Relaxed structures: P-3m1 SiTe2(0001) on P63/mmc Ru(0001)

7 cells of SiTe2(0001) on 13 of Ru(0001), with [1-540] along [7-5-20]; the film is strained by −2.8% and −2.8% in the plane and +2.8% along its normal. The learned potential PET-MAD placed the film on the substrate, for up to three pairs of terminations. DFT then relaxed up to 6 Å on each side of the interface, with the rest of the substrate held and the rest of the film rigid, and the same atoms of each slab alone.

The interface (78 Ru, 14 Si and 28 Te atoms), relaxed in r2SCAN+rVV10:
120
Lattice="-2.6992 9.3502 0 -6.7479 -7.0126 0 0 0 36" pbc="T T F"
Ru -6.747 -5.455 6.52
Ru -5.397 -3.118 6.52
Ru -6.747 -0.78 6.52
Ru -4.048 -0.78 6.52
Ru -1.349 -0.78 6.52
Ru -8.097 1.557 6.52
Ru -5.397 1.557 6.52
Ru -2.698 1.557 6.52
Ru -6.747 3.895 6.52
Ru -4.048 3.895 6.52
Ru -1.349 3.895 6.52
Ru -5.397 6.232 6.52
Ru -2.698 6.232 6.52
Ru -6.748 -3.896 8.572
Ru -4.049 -3.896 8.572
Ru -8.097 -1.558 8.572
Ru -5.398 -1.558 8.572
Ru -2.699 -1.558 8.572
Ru -6.748 0.78 8.572
Ru -4.049 0.78 8.572
Ru -1.349 0.78 8.572
Ru -8.097 3.117 8.572
Ru -5.398 3.117 8.572
Ru -2.699 3.117 8.572
Ru -4.049 5.455 8.572
Ru -2.699 7.792 8.572
Ru -6.749 -5.455 10.724
Ru -5.399 -3.118 10.724
Ru -6.749 -0.78 10.724
Ru -4.049 -0.78 10.724
Ru -1.35 -0.78 10.724
Ru -8.098 1.557 10.724
Ru -5.399 1.557 10.724
Ru -2.7 1.557 10.724
Ru -6.749 3.895 10.724
Ru -4.049 3.895 10.724
Ru -1.35 3.895 10.724
Ru -5.399 6.232 10.724
Ru -2.7 6.232 10.724
Ru -5.396 -1.552 12.847
Ru -6.755 -3.906 12.869
Ru -4.045 -3.901 12.865
Ru -2.676 -1.551 12.873
Ru -8.104 -1.55 12.864
Ru -6.755 0.803 12.87
Ru -4.039 0.791 12.865
Ru -1.35 0.781 12.881
Ru -8.098 3.122 12.881
Ru -5.395 3.127 12.873
Ru -2.706 3.12 12.874
Ru -4.043 5.456 12.875
Ru -2.698 7.8 12.882
Ru -5.408 -3.114 14.939
Ru -6.736 -0.777 14.94
Ru -4.05 -0.796 14.942
Ru -6.755 -5.472 15.037
Ru -1.335 -0.78 15.032
Ru -8.104 1.562 15.036
Ru -5.386 1.564 14.977
Ru -2.682 1.554 15.028
Ru -6.757 3.877 15.026
Ru -4.048 3.891 15.041
Ru -1.365 3.894 14.975
Ru -5.394 6.216 14.977
Ru -2.707 6.243 15.024
Ru -6.733 -3.866 16.989
Ru -4.068 -3.875 16.985
Ru -8.063 -1.558 16.982
Ru -5.397 -1.561 16.977
Ru -2.722 -1.565 16.994
Ru -4.057 0.746 16.988
Ru -6.728 0.756 16.995
Ru -5.395 3.105 17.105
Ru -2.685 3.123 17.111
Ru -4.055 5.464 17.104
Ru -1.362 0.787 17.189
Ru -8.084 3.128 17.182
Ru -2.697 7.767 17.19
Te -6.847 -5.012 19.285
Te -1.674 -1.096 19.294
Te -7.641 1.427 19.3
Te -3.889 1.864 19.32
Te -5.885 4.788 19.326
Te -2.351 5.05 19.325
Te -5.39 -1.544 19.552
Si -5.174 -3.654 21.228
Si -7.344 -0.698 21.228
Si -3.688 -0.287 21.234
Si -5.856 2.668 21.161
Si -2.082 2.968 21.172
Si -4.232 6.076 21.154
Si -0.002 0.002 21.477
Te -4.054 3.898 22.649
Te -7.119 -2.807 22.773
Te -3.447 -2.417 22.761
Te -5.622 0.566 22.767
Te -1.956 0.924 22.88
Te -7.669 3.587 22.865
Te -2.511 7.188 22.866
Te -6.926 -4.922 26.327
Te -5.383 -1.582 26.327
Te -1.72 -1.248 26.327
Te -7.504 1.423 26.327
Te -3.841 1.757 26.327
Te -5.962 4.762 26.327
Te -2.298 5.096 26.327
Si -5.185 -3.694 27.988
Si -7.305 -0.688 27.988
Si -3.642 -0.354 27.988
Si -9.426 2.317 27.988
Si -5.763 2.651 27.988
Si -2.1 2.985 27.988
Si -4.221 5.99 27.988
Te -7.112 -2.805 29.635
Te -3.449 -2.471 29.635
Te -5.57 0.534 29.635
Te -1.906 0.868 29.635
Te -7.69 3.54 29.635
Te -4.027 3.874 29.635
Te -2.485 7.213 29.635

The strained slab of P-3m1 SiTe2(0001) alone (14 Si and 28 Te atoms), relaxed in r2SCAN+rVV10:
42
Lattice="-2.6992 9.3502 0 -6.7479 -7.0126 0 0 0 23.04" pbc="T T F"
Te -6.938 -4.886 6.437
Te -5.396 -1.547 6.437
Te -1.733 -1.213 6.438
Te -7.517 1.458 6.437
Te -3.853 1.793 6.438
Te -5.975 4.797 6.438
Te -2.311 5.132 6.438
Si -5.197 -3.665 8.072
Si -7.317 -0.66 8.072
Si -3.654 -0.326 8.072
Si -9.438 2.346 8.072
Si -5.775 2.679 8.072
Si -2.111 3.013 8.072
Si -4.233 6.019 8.072
Te -7.107 -2.777 9.708
Te -3.444 -2.443 9.708
Te -5.565 0.562 9.708
Te -1.902 0.896 9.707
Te -7.686 3.568 9.708
Te -4.022 3.901 9.707
Te -2.481 7.241 9.707
Te -6.935 -4.898 13.225
Te -5.393 -1.558 13.225
Te -1.729 -1.225 13.225
Te -7.513 1.447 13.225
Te -3.85 1.781 13.225
Te -5.971 4.786 13.225
Te -2.308 5.12 13.225
Si -5.194 -3.67 14.886
Si -7.315 -0.664 14.886
Si -3.652 -0.33 14.886
Si -9.436 2.341 14.886
Si -5.772 2.675 14.886
Si -2.109 3.009 14.886
Si -4.23 6.014 14.886
Te -7.121 -2.781 16.532
Te -3.458 -2.447 16.532
Te -5.579 0.558 16.532
Te -1.916 0.892 16.532
Te -7.7 3.564 16.532
Te -4.037 3.898 16.532
Te -2.494 7.237 16.532
